Relaxed crystal structures

PdAsTe (P213), relaxed in PBE:
{"group": "P2_13", "cell": {"a": 6.401}, "sites": [["Pd", "4a", -0.0145, -0.0145, -0.0145], ["As", "4a", 0.3799, 0.3799, 0.3799], ["Te", "4a", 0.6229, 0.6229, 0.6229]]}
